Relaxed structures from a DFT study of an adlayer of tmm on Ru(0001)

They can include metastable forms and reference structures, such as a clean host or a free molecule. Learned potentials proposed many of the starting structures, and made any amorphous part.

A slab (C4H6Ru64), relaxed in rev-vdW-DF2 with the first 32 atoms held:
74
Lattice="10.8425 0 0 -5.4212 9.3898 0 0 0 25" pbc="T T F"
Ru 0 1.565 6
Ru 2.711 1.565 6
Ru 5.421 1.565 6
Ru 8.132 1.565 6
Ru -1.355 3.912 6
Ru 1.355 3.912 6
Ru 4.066 3.912 6
Ru 6.777 3.912 6
Ru -2.711 6.26 6
Ru 0 6.26 6
Ru 2.711 6.26 6
Ru 5.421 6.26 6
Ru -4.066 8.607 6
Ru -1.355 8.607 6
Ru 1.355 8.607 6
Ru 4.066 8.607 6
Ru 1.355 0.783 8.138
Ru 4.066 0.783 8.138
Ru 6.777 0.783 8.138
Ru 9.487 0.783 8.138
Ru 0 3.13 8.138
Ru 2.711 3.13 8.138
Ru 5.421 3.13 8.138
Ru 8.132 3.13 8.138
Ru -1.355 5.477 8.138
Ru 1.355 5.477 8.138
Ru 4.066 5.477 8.138
Ru 6.777 5.477 8.138
Ru -2.711 7.825 8.138
Ru 0 7.825 8.138
Ru 2.711 7.825 8.138
Ru 5.421 7.825 8.138
Ru 0.006 1.56 10.254
Ru 2.716 1.561 10.27
Ru 5.427 1.557 10.278
Ru 8.139 1.561 10.27
Ru -1.348 3.91 10.269
Ru 1.361 3.909 10.268
Ru 4.07 3.91 10.277
Ru 6.786 3.911 10.278
Ru -2.704 6.256 10.268
Ru 0.006 6.257 10.269
Ru 2.717 6.257 10.268
Ru 5.427 6.257 10.27
Ru -4.064 8.606 10.253
Ru -1.349 8.603 10.269
Ru 1.361 8.603 10.269
Ru 4.074 8.604 10.254
Ru 4.091 0.778 12.327
Ru 6.757 0.78 12.327
Ru 2.726 3.149 12.327
Ru 5.426 3.128 12.329
Ru 8.126 3.149 12.327
Ru 0.004 3.166 12.319
Ru -1.352 5.478 12.337
Ru 1.356 5.476 12.336
Ru 4.056 5.456 12.327
Ru 6.793 5.457 12.327
Ru -2.676 7.806 12.318
Ru 0.001 7.821 12.337
Ru 2.682 7.802 12.319
Ru 1.378 0.792 12.364
Ru 9.472 0.791 12.365
Ru 5.425 7.8 12.366
C 1.257 0.729 14.522
C 9.586 0.72 14.525
C 5.429 7.936 14.525
C -5.419 9.388 14.508
H 2.119 0.177 14.916
H 8.729 0.16 14.918
H 9.637 1.742 14.918
H 1.199 1.753 14.911
H 4.521 7.468 14.923
H 6.345 7.477 14.915

A slab (C4H6Ru64), relaxed in rev-vdW-DF2 with the first 32 atoms held:
74
Lattice="10.8425 0 0 -5.4212 9.3898 0 0 0 25" pbc="T T F"
Ru 0 1.565 6
Ru 2.711 1.565 6
Ru 5.421 1.565 6
Ru 8.132 1.565 6
Ru -1.355 3.912 6
Ru 1.355 3.912 6
Ru 4.066 3.912 6
Ru 6.777 3.912 6
Ru -2.711 6.26 6
Ru 0 6.26 6
Ru 2.711 6.26 6
Ru 5.421 6.26 6
Ru -4.066 8.607 6
Ru -1.355 8.607 6
Ru 1.355 8.607 6
Ru 4.066 8.607 6
Ru 1.355 0.783 8.138
Ru 4.066 0.783 8.138
Ru 6.777 0.783 8.138
Ru 9.487 0.783 8.138
Ru 0 3.13 8.138
Ru 2.711 3.13 8.138
Ru 5.421 3.13 8.138
Ru 8.132 3.13 8.138
Ru -1.355 5.477 8.138
Ru 1.355 5.477 8.138
Ru 4.066 5.477 8.138
Ru 6.777 5.477 8.138
Ru -2.711 7.825 8.138
Ru 0 7.825 8.138
Ru 2.711 7.825 8.138
Ru 5.421 7.825 8.138
Ru 5.426 1.562 10.249
Ru 0.007 1.558 10.281
Ru 2.717 1.556 10.262
Ru 8.137 1.559 10.263
Ru -1.346 3.91 10.27
Ru 1.358 3.911 10.273
Ru 4.077 3.912 10.262
Ru 6.779 3.91 10.263
Ru -2.707 6.258 10.281
Ru 0.007 6.253 10.27
Ru 2.72 6.258 10.281
Ru 5.428 6.258 10.264
Ru -4.061 8.603 10.264
Ru -1.352 8.606 10.264
Ru 1.363 8.606 10.263
Ru 4.073 8.603 10.266
Ru 1.337 0.782 12.329
Ru 9.51 0.781 12.329
Ru 0.004 3.123 12.333
Ru 2.68 3.148 12.315
Ru 8.17 3.151 12.316
Ru -1.355 5.478 12.332
Ru 1.363 5.478 12.333
Ru 4.057 5.494 12.329
Ru 6.792 5.493 12.329
Ru -2.717 7.804 12.329
Ru 0.001 7.782 12.316
Ru 2.724 7.806 12.329
Ru 5.421 7.825 12.341
Ru 4.055 0.773 12.366
Ru 6.793 0.773 12.365
Ru 5.425 3.144 12.366
C 4.166 0.839 14.529
C 6.682 0.838 14.529
C 5.424 1.565 14.514
C 5.426 3.017 14.529
H 3.308 1.396 14.922
H 7.54 1.395 14.922
H 4.515 3.483 14.922
H 6.338 3.48 14.923
H -1.201 9.207 14.924
H 1.206 9.206 14.922

A slab (C8H12Ru64), relaxed in rev-vdW-DF2 with the first 32 atoms held:
84
Lattice="10.8425 0 0 -5.4212 9.3898 0 0 0 25" pbc="T T F"
Ru 0 1.565 6
Ru 2.711 1.565 6
Ru 5.421 1.565 6
Ru 8.132 1.565 6
Ru -1.355 3.912 6
Ru 1.355 3.912 6
Ru 4.066 3.912 6
Ru 6.777 3.912 6
Ru -2.711 6.26 6
Ru 0 6.26 6
Ru 2.711 6.26 6
Ru 5.421 6.26 6
Ru -4.066 8.607 6
Ru -1.355 8.607 6
Ru 1.355 8.607 6
Ru 4.066 8.607 6
Ru 1.355 0.783 8.138
Ru 4.066 0.783 8.138
Ru 6.777 0.783 8.138
Ru 9.487 0.783 8.138
Ru 0 3.13 8.138
Ru 2.711 3.13 8.138
Ru 5.421 3.13 8.138
Ru 8.132 3.13 8.138
Ru -1.355 5.477 8.138
Ru 1.355 5.477 8.138
Ru 4.066 5.477 8.138
Ru 6.777 5.477 8.138
Ru -2.711 7.825 8.138
Ru 0 7.825 8.138
Ru 2.711 7.825 8.138
Ru 5.421 7.825 8.138
Ru 0.001 1.563 10.265
Ru 2.721 1.563 10.261
Ru 5.419 1.566 10.262
Ru 8.143 1.564 10.264
Ru -1.35 3.904 10.27
Ru 1.36 3.91 10.283
Ru 4.073 3.904 10.261
Ru 6.784 3.911 10.282
Ru -2.709 6.259 10.269
Ru 0.01 6.259 10.27
Ru 2.713 6.26 10.265
Ru 5.429 6.26 10.263
Ru -4.062 8.601 10.263
Ru -1.35 8.602 10.282
Ru 1.362 8.598 10.263
Ru 4.069 8.606 10.253
Ru 1.357 0.777 12.3
Ru 6.785 0.782 12.298
Ru 8.148 3.147 12.322
Ru -0.013 3.15 12.321
Ru -1.354 5.476 12.333
Ru 1.336 5.479 12.322
Ru 4.065 5.478 12.301
Ru 6.809 5.482 12.321
Ru -2.7 7.798 12.321
Ru -0.009 7.799 12.322
Ru 4.075 0.757 12.363
Ru 9.493 0.798 12.379
Ru 2.692 3.135 12.361
Ru 5.443 3.144 12.363
Ru 2.696 7.819 12.379
Ru 5.436 7.812 12.376
C 9.524 0.665 14.545
C 4.115 0.895 14.523
C 4.064 2.347 14.51
C 2.783 3.028 14.522
C 5.296 3.117 14.523
C 2.801 7.901 14.545
C 5.316 7.852 14.543
C 4.073 8.603 14.53
H 3.229 0.398 14.937
H 5.048 0.465 14.91
H -0.395 1.107 14.938
H 1.943 2.435 14.907
H 6.17 2.6 14.939
H 2.793 4.044 14.936
H 5.2 4.141 14.908
H 5.239 6.831 14.936
H 1.956 8.476 14.941
H 8.629 1.148 14.955
H 2.834 6.883 14.952
H -4.66 8.386 14.951

A slab (C8H12Ru64), relaxed in rev-vdW-DF2 with the first 32 atoms held:
84
Lattice="10.8425 0 0 -5.4212 9.3898 0 0 0 25" pbc="T T F"
Ru 0 1.565 6
Ru 2.711 1.565 6
Ru 5.421 1.565 6
Ru 8.132 1.565 6
Ru -1.355 3.912 6
Ru 1.355 3.912 6
Ru 4.066 3.912 6
Ru 6.777 3.912 6
Ru -2.711 6.26 6
Ru 0 6.26 6
Ru 2.711 6.26 6
Ru 5.421 6.26 6
Ru -4.066 8.607 6
Ru -1.355 8.607 6
Ru 1.355 8.607 6
Ru 4.066 8.607 6
Ru 1.355 0.783 8.138
Ru 4.066 0.783 8.138
Ru 6.777 0.783 8.138
Ru 9.487 0.783 8.138
Ru 0 3.13 8.138
Ru 2.711 3.13 8.138
Ru 5.421 3.13 8.138
Ru 8.132 3.13 8.138
Ru -1.355 5.477 8.138
Ru 1.355 5.477 8.138
Ru 4.066 5.477 8.138
Ru 6.777 5.477 8.138
Ru -2.711 7.825 8.138
Ru 0 7.825 8.138
Ru 2.711 7.825 8.138
Ru 5.421 7.825 8.138
Ru 1.36 8.598 10.25
Ru 0.007 1.572 10.262
Ru 2.714 1.573 10.263
Ru 5.428 1.568 10.266
Ru 8.136 1.566 10.265
Ru -1.346 3.91 10.275
Ru 1.362 3.915 10.269
Ru 4.067 3.91 10.274
Ru 6.782 3.906 10.278
Ru -2.701 6.254 10.273
Ru 0.009 6.255 10.258
Ru 2.71 6.255 10.256
Ru 5.424 6.254 10.273
Ru -4.06 8.594 10.269
Ru -1.347 8.601 10.268
Ru 4.069 8.602 10.268
Ru 1.359 0.718 12.335
Ru 4.091 0.79 12.303
Ru 6.776 0.825 12.308
Ru 9.474 0.79 12.304
Ru 5.445 3.137 12.331
Ru 8.112 3.134 12.329
Ru -1.381 5.466 12.321
Ru 4.096 5.471 12.321
Ru 6.781 5.475 12.334
Ru -2.718 7.786 12.311
Ru 5.434 7.78 12.312
Ru -0.016 3.104 12.378
Ru 2.731 3.102 12.38
Ru 1.365 5.496 12.381
Ru -0.016 7.856 12.364
Ru 2.733 7.864 12.36
C 1.349 0.536 14.494
C 1.344 1.979 14.496
C 0.068 2.683 14.508
C 2.615 2.694 14.514
C 1.42 5.869 14.51
C 1.368 7.321 14.5
C 0.084 7.986 14.528
C 2.609 8.068 14.515
H -0.777 2.059 14.833
H 3.462 2.077 14.847
H 2.528 9.111 14.847
H 0.435 0.047 14.854
H 2.263 0.052 14.858
H 2.361 5.479 14.916
H -0.741 7.398 14.945
H 0.094 9.024 14.883
H 0.064 3.649 15.018
H 2.603 3.66 15.022
H 0.539 5.406 14.967
H 3.467 7.546 14.953

A slab (C8H12Ru64), relaxed in rev-vdW-DF2 with the first 32 atoms held:
84
Lattice="10.8425 0 0 -5.4212 9.3898 0 0 0 25" pbc="T T F"
Ru 0 1.565 6
Ru 2.711 1.565 6
Ru 5.421 1.565 6
Ru 8.132 1.565 6
Ru -1.355 3.912 6
Ru 1.355 3.912 6
Ru 4.066 3.912 6
Ru 6.777 3.912 6
Ru -2.711 6.26 6
Ru 0 6.26 6
Ru 2.711 6.26 6
Ru 5.421 6.26 6
Ru -4.066 8.607 6
Ru -1.355 8.607 6
Ru 1.355 8.607 6
Ru 4.066 8.607 6
Ru 1.355 0.783 8.138
Ru 4.066 0.783 8.138
Ru 6.777 0.783 8.138
Ru 9.487 0.783 8.138
Ru 0 3.13 8.138
Ru 2.711 3.13 8.138
Ru 5.421 3.13 8.138
Ru 8.132 3.13 8.138
Ru -1.355 5.477 8.138
Ru 1.355 5.477 8.138
Ru 4.066 5.477 8.138
Ru 6.777 5.477 8.138
Ru -2.711 7.825 8.138
Ru 0 7.825 8.138
Ru 2.711 7.825 8.138
Ru 5.421 7.825 8.138
Ru 5.421 1.568 10.25
Ru 0.005 1.566 10.266
Ru 2.718 1.566 10.251
Ru 8.135 1.566 10.265
Ru -1.35 3.9 10.256
Ru 1.363 3.905 10.265
Ru 4.072 3.909 10.26
Ru 6.781 3.902 10.265
Ru -2.706 6.262 10.272
Ru 0.009 6.262 10.271
Ru 2.724 6.261 10.273
Ru 5.42 6.26 10.274
Ru -4.06 8.605 10.277
Ru -1.35 8.606 10.259
Ru 1.363 8.606 10.277
Ru 4.072 8.605 10.271
Ru 1.328 0.764 12.315
Ru 6.807 0.767 12.315
Ru 9.487 0.755 12.324
Ru -1.35 5.522 12.343
Ru 1.399 5.507 12.309
Ru 4.07 5.51 12.326
Ru 6.739 5.503 12.31
Ru -2.75 7.821 12.316
Ru 0.047 7.827 12.315
Ru 2.717 7.832 12.338
Ru 5.423 7.831 12.338
Ru 4.065 0.727 12.358
Ru 2.704 3.111 12.367
Ru 5.435 3.112 12.368
Ru 0.013 3.155 12.37
Ru 8.129 3.153 12.37
C 4.061 0.667 14.524
C 4.067 2.11 14.5
C 2.823 2.844 14.509
C 5.316 2.836 14.507
C -0.102 3.534 14.501
C 8.246 3.518 14.502
C -1.354 4.261 14.492
C -1.363 5.703 14.514
H 3.142 0.199 14.898
H 4.974 0.19 14.9
H 6.166 2.249 14.868
H 1.97 2.265 14.875
H 0.748 4.129 14.85
H 7.391 4.102 14.856
H -2.284 6.175 14.873
H -0.45 6.188 14.879
H -0.152 2.547 14.978
H 8.31 2.53 14.977
H 2.883 3.847 14.952
H 5.264 3.836 14.956

A slab (C8H12Ru64), relaxed in rev-vdW-DF2 with the first 32 atoms held:
84
Lattice="10.8425 0 0 -5.4212 9.3898 0 0 0 25" pbc="T T F"
Ru 0 1.565 6
Ru 2.711 1.565 6
Ru 5.421 1.565 6
Ru 8.132 1.565 6
Ru -1.355 3.912 6
Ru 1.355 3.912 6
Ru 4.066 3.912 6
Ru 6.777 3.912 6
Ru -2.711 6.26 6
Ru 0 6.26 6
Ru 2.711 6.26 6
Ru 5.421 6.26 6
Ru -4.066 8.607 6
Ru -1.355 8.607 6
Ru 1.355 8.607 6
Ru 4.066 8.607 6
Ru 1.355 0.783 8.138
Ru 4.066 0.783 8.138
Ru 6.777 0.783 8.138
Ru 9.487 0.783 8.138
Ru 0 3.13 8.138
Ru 2.711 3.13 8.138
Ru 5.421 3.13 8.138
Ru 8.132 3.13 8.138
Ru -1.355 5.477 8.138
Ru 1.355 5.477 8.138
Ru 4.066 5.477 8.138
Ru 6.777 5.477 8.138
Ru -2.711 7.825 8.138
Ru 0 7.825 8.138
Ru 2.711 7.825 8.138
Ru 5.421 7.825 8.138
Ru 4.061 8.61 10.248
Ru 0.002 1.56 10.269
Ru 2.725 1.555 10.262
Ru 5.43 1.56 10.269
Ru 8.134 1.561 10.259
Ru -1.353 3.906 10.273
Ru 1.353 3.913 10.268
Ru 4.082 3.905 10.261
Ru 6.78 3.906 10.275
Ru -2.708 6.258 10.277
Ru 0.006 6.261 10.273
Ru 2.716 6.26 10.269
Ru 5.43 6.255 10.265
Ru -4.057 8.602 10.265
Ru -1.349 8.607 10.274
Ru 1.36 8.607 10.259
Ru 1.355 0.757 12.304
Ru -0.025 3.156 12.312
Ru 2.663 3.156 12.333
Ru 8.14 3.157 12.321
Ru -1.351 5.475 12.334
Ru 1.32 5.483 12.313
Ru 4.087 5.49 12.304
Ru 6.798 5.494 12.33
Ru -2.715 7.797 12.33
Ru -0.022 7.804 12.321
Ru 5.457 7.803 12.304
Ru 4.039 0.775 12.38
Ru 6.797 0.772 12.381
Ru 9.531 0.779 12.363
Ru 5.413 3.156 12.379
Ru 2.731 7.787 12.362
C 7.12 0.597 14.513
C 9.62 0.588 14.521
C 3.725 1.075 14.51
C 3.744 2.533 14.494
C 2.493 3.25 14.492
C 4.995 3.282 14.509
C 2.916 7.801 14.521
C 2.95 9.248 14.501
H 2.764 0.651 14.836
H 4.878 4.326 14.837
H 6.29 0.029 14.947
H 10.496 0.021 14.861
H 7.217 1.601 14.942
H 1.616 2.697 14.851
H 2.524 4.284 14.855
H 3.834 7.309 14.868
H 2.007 7.359 14.947
H 4.562 0.598 15.025
H 9.569 1.595 14.952
H 5.829 2.798 15.021

A slab (C16H24Ru64), relaxed in rev-vdW-DF2 with the first 32 atoms held:
104
Lattice="10.8425 0 0 -5.4212 9.3898 0 0 0 25" pbc="T T F"
Ru 0 1.565 6
Ru 2.711 1.565 6
Ru 5.421 1.565 6
Ru 8.132 1.565 6
Ru -1.355 3.912 6
Ru 1.355 3.912 6
Ru 4.066 3.912 6
Ru 6.777 3.912 6
Ru -2.711 6.26 6
Ru 0 6.26 6
Ru 2.711 6.26 6
Ru 5.421 6.26 6
Ru -4.066 8.607 6
Ru -1.355 8.607 6
Ru 1.355 8.607 6
Ru 4.066 8.607 6
Ru 1.355 0.783 8.138
Ru 4.066 0.783 8.138
Ru 6.777 0.783 8.138
Ru 9.487 0.783 8.138
Ru 0 3.13 8.138
Ru 2.711 3.13 8.138
Ru 5.421 3.13 8.138
Ru 8.132 3.13 8.138
Ru -1.355 5.477 8.138
Ru 1.355 5.477 8.138
Ru 4.066 5.477 8.138
Ru 6.777 5.477 8.138
Ru -2.711 7.825 8.138
Ru 0 7.825 8.138
Ru 2.711 7.825 8.138
Ru 5.421 7.825 8.138
Ru 0.003 1.551 10.255
Ru 2.713 1.562 10.291
Ru 5.425 1.551 10.255
Ru 8.134 1.562 10.291
Ru -1.362 3.918 10.253
Ru 1.369 3.914 10.254
Ru 4.059 3.918 10.253
Ru 6.79 3.914 10.254
Ru -2.707 6.246 10.255
Ru 2.714 6.246 10.255
Ru 0.003 6.257 10.291
Ru 5.424 6.257 10.291
Ru -4.072 8.613 10.253
Ru -1.342 8.609 10.254
Ru 1.349 8.613 10.253
Ru 4.079 8.609 10.254
Ru -0.001 3.129 12.282
Ru 5.42 3.129 12.282
Ru -2.712 7.824 12.282
Ru 2.71 7.824 12.282
Ru 4.032 0.723 12.351
Ru 9.453 0.723 12.351
Ru 1.326 0.837 12.355
Ru 6.747 0.837 12.355
Ru 2.778 3.126 12.353
Ru 8.2 3.126 12.353
Ru 1.321 5.418 12.351
Ru 6.742 5.418 12.351
Ru -1.385 5.531 12.355
Ru 4.037 5.531 12.355
Ru 0.068 7.821 12.353
Ru 5.489 7.821 12.353
C 3.997 0.254 14.46
C 9.418 0.253 14.46
C 0.929 1.074 14.464
C 6.35 1.075 14.464
C 3.173 3.322 14.468
C 8.595 3.322 14.467
C 2.7 4.68 14.453
C 8.121 4.679 14.452
C 1.287 4.949 14.461
C 6.708 4.948 14.46
C -1.781 5.769 14.464
C 3.64 5.769 14.465
C 0.463 8.017 14.467
C 5.884 8.017 14.467
C -0.011 9.375 14.452
C 5.41 9.374 14.452
H 0.67 4.088 14.748
H 6.092 4.088 14.747
H -2.04 8.783 14.747
H 3.381 8.782 14.746
H 0.488 2.036 14.754
H 5.909 2.036 14.753
H -1.196 3.22 14.763
H 4.224 3.219 14.764
H -2.223 6.731 14.754
H 3.199 6.731 14.754
H -3.908 7.914 14.764
H 1.514 7.914 14.764
H 1.85 0.865 15.006
H 7.271 0.866 15.006
H 3.714 1.159 14.994
H 9.135 1.159 14.995
H 2.524 2.626 14.997
H 7.948 2.626 14.997
H -0.86 5.561 15.006
H 4.561 5.559 15.006
H 1.004 5.855 14.995
H 6.425 5.854 14.994
H -0.185 7.321 14.996
H 5.236 7.32 14.996

A slab (C16H24Ru64), relaxed in rev-vdW-DF2 with the first 32 atoms held:
104
Lattice="10.8425 0 0 -5.4212 9.3898 0 0 0 25" pbc="T T F"
Ru 0 1.565 6
Ru 2.711 1.565 6
Ru 5.421 1.565 6
Ru 8.132 1.565 6
Ru -1.355 3.912 6
Ru 1.355 3.912 6
Ru 4.066 3.912 6
Ru 6.777 3.912 6
Ru -2.711 6.26 6
Ru 0 6.26 6
Ru 2.711 6.26 6
Ru 5.421 6.26 6
Ru -4.066 8.607 6
Ru -1.355 8.607 6
Ru 1.355 8.607 6
Ru 4.066 8.607 6
Ru 1.355 0.783 8.138
Ru 4.066 0.783 8.138
Ru 6.777 0.783 8.138
Ru 9.487 0.783 8.138
Ru 0 3.13 8.138
Ru 2.711 3.13 8.138
Ru 5.421 3.13 8.138
Ru 8.132 3.13 8.138
Ru -1.355 5.477 8.138
Ru 1.355 5.477 8.138
Ru 4.066 5.477 8.138
Ru 6.777 5.477 8.138
Ru -2.711 7.825 8.138
Ru 0 7.825 8.138
Ru 2.711 7.825 8.138
Ru 5.421 7.825 8.138
Ru 0.012 1.567 10.256
Ru 2.713 1.565 10.255
Ru 5.406 1.563 10.252
Ru 8.132 1.562 10.264
Ru -1.345 3.917 10.257
Ru 1.351 3.912 10.296
Ru 4.061 3.897 10.254
Ru 6.781 3.899 10.267
Ru -2.699 6.262 10.256
Ru 0.002 6.26 10.254
Ru 2.696 6.258 10.251
Ru 5.422 6.257 10.265
Ru -4.056 8.612 10.257
Ru -1.36 8.607 10.297
Ru 1.35 8.592 10.253
Ru 4.072 8.595 10.267
Ru 1.286 0.758 12.349
Ru 6.742 0.778 12.282
Ru 9.512 0.783 12.281
Ru 8.126 3.032 12.34
Ru 5.409 3.214 12.325
Ru -1.425 5.453 12.348
Ru 4.03 5.476 12.283
Ru 6.803 5.476 12.282
Ru 5.414 7.728 12.342
Ru 2.697 7.91 12.323
Ru 4.11 0.82 12.371
Ru 2.676 3.106 12.373
Ru -0.014 3.151 12.372
Ru 1.401 5.515 12.369
Ru -2.726 7.844 12.373
Ru -0.036 7.798 12.373
C 0.579 0.224 14.362
C 8.252 2.423 14.446
C 4.173 2.678 14.444
C -1.683 3.53 14.432
C 5.106 3.779 14.386
C -2.151 4.907 14.354
C 1.924 6.006 14.446
C 1.462 7.378 14.441
C -4.392 8.231 14.436
C 2.38 8.493 14.378
C 4.616 1.3 14.453
C 2.77 2.96 14.526
C -0.263 3.289 14.511
C 5.527 7.138 14.453
C 0.055 7.64 14.527
C -2.976 7.969 14.512
H 7.299 0.057 14.59
H 10.349 0.339 14.588
H 4.62 4.739 14.604
H 7.617 5.012 14.576
H 5.678 1.187 14.705
H 8.727 1.473 14.704
H 2.99 5.906 14.69
H 5.986 6.181 14.715
H 2.173 2.138 14.907
H 7.287 2.542 14.935
H 0.297 4.138 14.892
H -0.528 6.807 14.905
H 4.564 7.277 14.942
H -2.402 8.805 14.897
H 1.162 0.893 15.003
H 0.008 2.364 15.016
H 6.031 3.683 14.959
H 2.516 3.91 14.986
H -1.577 5.585 14.995
H -2.721 7.038 15.012
H 3.305 8.416 14.953
H -0.214 8.584 14.989
H 3.996 0.662 15.089
H 1.317 5.359 15.086

A slab (C20H30Ru64), relaxed in rev-vdW-DF2 with the first 32 atoms held:
114
Lattice="10.8425 0 0 -5.4212 9.3898 0 0 0 25" pbc="T T F"
Ru 0 1.565 6
Ru 2.711 1.565 6
Ru 5.421 1.565 6
Ru 8.132 1.565 6
Ru -1.355 3.912 6
Ru 1.355 3.912 6
Ru 4.066 3.912 6
Ru 6.777 3.912 6
Ru -2.711 6.26 6
Ru 0 6.26 6
Ru 2.711 6.26 6
Ru 5.421 6.26 6
Ru -4.066 8.607 6
Ru -1.355 8.607 6
Ru 1.355 8.607 6
Ru 4.066 8.607 6
Ru 1.355 0.783 8.138
Ru 4.066 0.783 8.138
Ru 6.777 0.783 8.138
Ru 9.487 0.783 8.138
Ru 0 3.13 8.138
Ru 2.711 3.13 8.138
Ru 5.421 3.13 8.138
Ru 8.132 3.13 8.138
Ru -1.355 5.477 8.138
Ru 1.355 5.477 8.138
Ru 4.066 5.477 8.138
Ru 6.777 5.477 8.138
Ru -2.711 7.825 8.138
Ru 0 7.825 8.138
Ru 2.711 7.825 8.138
Ru 5.421 7.825 8.138
Ru 4.057 8.585 10.234
Ru 0.031 1.575 10.253
Ru 2.713 1.563 10.259
Ru 5.417 1.566 10.266
Ru 8.12 1.565 10.254
Ru -1.339 3.919 10.28
Ru 1.355 3.902 10.258
Ru 4.073 3.905 10.257
Ru 6.773 3.91 10.262
Ru -2.677 6.248 10.259
Ru -0.003 6.266 10.263
Ru 2.713 6.268 10.257
Ru 5.409 6.265 10.261
Ru -4.067 8.628 10.262
Ru -1.332 8.622 10.258
Ru 1.354 8.602 10.261
Ru 9.519 0.72 12.256
Ru 8.13 3.083 12.299
Ru 1.32 5.477 12.302
Ru 6.779 5.48 12.271
Ru -2.707 7.817 12.285
Ru 5.519 7.776 12.331
Ru 1.343 0.768 12.406
Ru 4.096 0.759 12.39
Ru 6.781 0.866 12.351
Ru -0.018 3.121 12.392
Ru 2.682 3.157 12.35
Ru 5.404 3.197 12.369
Ru -1.37 5.444 12.395
Ru 4.015 5.545 12.356
Ru 0.003 7.817 12.36
Ru 2.753 7.92 12.374
H 9.802 0.342 14.075
C -4.011 7.317 14.078
H -2.861 7.55 14.12
C 7.445 1.791 14.248
H 8.328 2.499 14.16
C 3.408 9.107 14.176
C 2.675 3.638 14.432
C 1.199 0.348 14.544
C 4.468 0.569 14.527
C -0.267 3.097 14.544
C 5.164 3.783 14.471
C 3.877 4.447 14.463
C -1.751 5.137 14.519
C 3.738 5.861 14.505
H 6.783 6.303 14.525
C 0.135 7.728 14.496
H 5.474 0.984 14.592
H 8.159 4.547 14.6
H 1.805 4.232 14.723
H 1.124 8.173 14.662
H 2.247 0.561 14.777
H -1.003 2.331 14.817
H 2.754 6.241 14.806
H 3.807 8.279 14.77
H 6.738 2.334 14.868
H 5.992 4.392 14.859
H 4.572 6.442 14.893
H 0.156 6.712 14.896
C 7.927 0.584 14.956
H 2.725 2.687 14.975
H 0.677 2.756 14.962
H 5.101 2.818 14.98
H -1.927 6.103 15.005
C -4.516 8.357 14.997
H 0.58 1.056 15.1
H 3.793 1.235 15.082
C -0.637 4.397 15.147
C -0.881 8.609 15.122
C 7.54 0.287 16.218
C 0.019 4.84 16.249
C 5.745 8.079 16.187
C -1.597 8.284 16.226
H 5.657 7.059 16.566
H 0.817 4.247 16.701
H -1.499 7.322 16.727
H 2.459 8.762 16.709
H -2.288 8.997 16.677
H 6.857 0.93 16.775
H -0.249 5.762 16.762
H 5.381 8.883 16.831

A slab (C20H30Ru64), relaxed in rev-vdW-DF2 with the first 32 atoms held:
114
Lattice="10.8425 0 0 -5.4212 9.3898 0 0 0 25" pbc="T T F"
Ru 0 1.565 6
Ru 2.711 1.565 6
Ru 5.421 1.565 6
Ru 8.132 1.565 6
Ru -1.355 3.912 6
Ru 1.355 3.912 6
Ru 4.066 3.912 6
Ru 6.777 3.912 6
Ru -2.711 6.26 6
Ru 0 6.26 6
Ru 2.711 6.26 6
Ru 5.421 6.26 6
Ru -4.066 8.607 6
Ru -1.355 8.607 6
Ru 1.355 8.607 6
Ru 4.066 8.607 6
Ru 1.355 0.783 8.138
Ru 4.066 0.783 8.138
Ru 6.777 0.783 8.138
Ru 9.487 0.783 8.138
Ru 0 3.13 8.138
Ru 2.711 3.13 8.138
Ru 5.421 3.13 8.138
Ru 8.132 3.13 8.138
Ru -1.355 5.477 8.138
Ru 1.355 5.477 8.138
Ru 4.066 5.477 8.138
Ru 6.777 5.477 8.138
Ru -2.711 7.825 8.138
Ru 0 7.825 8.138
Ru 2.711 7.825 8.138
Ru 5.421 7.825 8.138
Ru 5.42 1.565 10.242
Ru -0.007 6.263 10.248
Ru 4.061 8.616 10.231
Ru -0.013 1.581 10.251
Ru 2.717 1.583 10.257
Ru 8.147 1.571 10.261
Ru -1.348 3.914 10.268
Ru 1.351 3.901 10.274
Ru 4.069 3.895 10.262
Ru 6.792 3.899 10.287
Ru -2.688 6.26 10.251
Ru 2.717 6.277 10.278
Ru 5.42 6.275 10.264
Ru -4.069 8.593 10.255
Ru -1.352 8.595 10.264
Ru 1.363 8.595 10.265
Ru 1.356 0.772 12.284
Ru 4.079 0.8 12.29
Ru 6.787 0.805 12.312
Ru 4.069 5.436 12.303
Ru 1.364 5.508 12.324
Ru 6.781 5.522 12.293
Ru 5.427 7.771 12.344
Ru -2.711 7.926 12.343
Ru 9.517 0.715 12.36
Ru 8.116 3.026 12.393
Ru 2.706 3.103 12.366
Ru 0.003 3.185 12.386
Ru 5.407 3.195 12.357
Ru -1.416 5.478 12.369
Ru 2.69 7.755 12.385
Ru -0.015 7.866 12.352
H 1.467 0.566 14.123
C -3.152 9.101 14.142
H 6.709 0.994 14.181
C 7.445 1.899 14.242
H 1.423 5.817 14.231
C 5.058 4.081 14.32
H 4.45 5.035 14.335
H 6.501 6.157 14.323
C 2.101 6.758 14.26
C 6.032 7.184 14.317
C 9.464 0.417 14.502
H -0.986 2.736 14.464
C 2.846 3.045 14.513
C -0.149 3.441 14.49
H 8.17 4.433 14.543
C -1.883 5.207 14.469
C -0.026 8.095 14.482
H 3.608 8.805 14.626
H 3.118 0.195 14.653
H 6.822 2.621 14.769
H 2.375 4.003 14.782
H 5.991 4.33 14.846
H 2.991 6.415 14.814
H -0.786 7.36 14.777
H 5.124 7.048 14.933
H -0.353 9.078 14.858
H 10.442 0.408 15.006
H 2.272 2.23 14.966
C 4.24 3.043 14.981
H -2.252 6.119 14.959
C 1.304 7.735 15.043
C -3.8 8.07 14.995
C 8.549 1.422 15.104
H 0.66 2.977 15.054
C -0.652 4.672 15.097
C 4.669 2.21 15.964
C -0.102 5.214 16.212
C 1.753 8.248 16.208
C -3.458 7.904 16.29
H 3.974 1.501 16.419
C 8.711 1.913 16.353
H 5.676 2.241 16.378
H 2.716 7.958 16.636
H 0.785 4.773 16.674
H -0.529 6.094 16.695
H 8.036 2.666 16.768
H -2.707 8.535 16.77
H 1.166 8.981 16.764
H -3.92 7.124 16.901
H 9.554 1.606 16.976
